Relaxed structures: β-In0.25Ga1.75O3/β-Al0.75In0.5Ga0.75O3 on β-Al0.75In0.5Ga0.75O3(010)

Each layer is strained to the substrate's lattice, and an alloy is one ordered cell. In a superlattice, the layers' middles were held while the interfaces relaxed.

A superlattice of the two layers (Al11Ga35In10O84), relaxed in r2SCAN:
140
Lattice="5.843 0 0 -2.7852 12.1345 0 0 0 21.6143" pbc="T T T"
O 0.19 6.074 0.024
Ga -1.344 11.048 0.028
Al 4.367 1.003 0.057
O 0.133 1.793 0.08
O 2.792 1.912 0.051
O 0.274 10.095 0.054
O 2.842 10.246 0.078
O -1.207 8.134 1.39
O 1.502 3.767 1.539
O 4.396 4.031 1.549
Ga 0.085 4.978 1.519
Ga 3.032 7.277 1.489
O 1.513 8.347 1.46
O -1.284 12.091 1.542
O 4.336 0.06 1.567
Al 1.33 1.796 1.578
Al 1.676 10.322 1.571
In 0.07 8.052 3.048
Al 4.372 1.008 3.091
O 0.158 1.774 3.096
O 2.774 1.895 3.073
In 2.994 4.086 3.078
O 0.194 5.915 3.108
O 2.967 6.271 3.056
O 0.333 10.222 3.09
O 2.842 10.295 3.092
Ga -1.336 11.101 3.088
O 4.353 0.104 4.634
Al 1.307 1.777 4.634
O 1.489 3.723 4.634
O 4.36 3.972 4.634
Ga 0.055 4.895 4.634
Ga 3.013 7.237 4.634
O -1.295 8.179 4.634
O 1.568 8.394 4.634
Al 1.713 10.384 4.634
O -1.29 12.094 4.634
Al 4.374 1.011 6.179
O 0.157 1.781 6.179
O 2.77 1.881 6.179
In 2.985 4.045 6.179
O 0.161 5.903 6.179
O 2.923 6.223 6.179
In 0.087 8.065 6.179
O 0.34 10.239 6.179
O 2.839 10.331 6.179
Ga -1.328 11.105 6.179
O 4.345 0.078 7.706
Al 1.321 1.784 7.701
O 1.501 3.732 7.726
O 4.359 3.986 7.722
Ga 0.062 4.896 7.721
Ga 3.012 7.25 7.727
O -1.29 8.187 7.74
O 1.551 8.384 7.733
Al 1.704 10.352 7.709
O -1.292 12.089 7.73
Al 4.358 0.998 9.227
O 0.124 1.793 9.197
O 2.784 1.907 9.227
O 0.179 5.92 9.246
In 3.007 4.097 9.279
O 2.964 6.28 9.302
In 0.062 8.046 9.319
O 0.328 10.207 9.264
O 2.836 10.263 9.255
Ga -1.345 11.072 9.258
O 4.334 0.035 10.734
Ga 1.297 1.809 10.767
O 1.52 3.839 10.814
O 4.402 4.023 10.817
Ga 0.072 5 10.84
Al 1.671 10.304 10.778
O -1.294 12.043 10.817
Ga 3.026 7.281 10.867
O 1.504 8.342 10.903
O -1.218 8.144 10.973
Ga 4.349 0.989 12.317
O 0.135 1.855 12.339
O 0.176 6.087 12.339
O 0.269 10.09 12.311
O 2.825 10.241 12.288
Ga -1.354 11.026 12.345
O 2.745 1.945 12.366
In 3.032 4.105 12.37
O 2.963 6.248 12.384
Ga 0.062 8.085 12.407
O 4.311 0.013 13.89
Ga 1.318 1.819 13.888
O 1.523 3.89 13.903
O 4.431 4.076 13.904
Ga 0.092 5.076 13.895
Ga 3.048 7.288 13.902
O -1.157 8.116 13.916
O 1.441 8.248 13.893
Ga 1.667 10.243 13.875
O -1.319 12.016 13.9
Ga 4.35 1.006 15.442
O 0.14 1.86 15.442
O 2.747 1.966 15.442
In 3.038 4.151 15.442
O 0.179 6.089 15.442
O 2.991 6.292 15.442
Ga 0.039 8.047 15.442
O 0.244 10.041 15.442
O 2.865 10.138 15.442
Ga -1.357 11.016 15.442
Ga 1.323 1.831 16.985
O 1.529 3.895 16.985
O 4.427 4.072 16.985
Ga 0.088 5.073 16.985
Ga 3.044 7.298 16.985
O -1.153 8.104 16.985
O 1.43 8.231 16.985
Ga 1.653 10.213 16.985
O -1.313 12.023 16.985
O 1.527 12.133 16.985
O 0.143 1.846 18.543
O 2.747 1.959 18.53
In 3.037 4.13 18.531
O 0.187 6.092 18.533
O 2.99 6.283 18.523
Ga 0.045 8.06 18.522
O 0.249 10.053 18.543
Ga -1.355 11.025 18.532
Ga 4.348 0.995 18.553
O 2.854 10.168 18.552
Ga 1.297 1.812 20.117
O 1.518 3.865 20.084
O 4.433 4.066 20.072
Ga 0.092 5.074 20.077
Ga 3.05 7.282 20.067
O -1.15 8.105 20.054
O 1.449 8.256 20.084
Ga 1.669 10.268 20.117
O -1.301 12.022 20.077
O 4.325 0.063 20.154
In 3.032 4.086 21.609
O 2.968 6.238 21.587
Ga 0.07 8.081 21.566
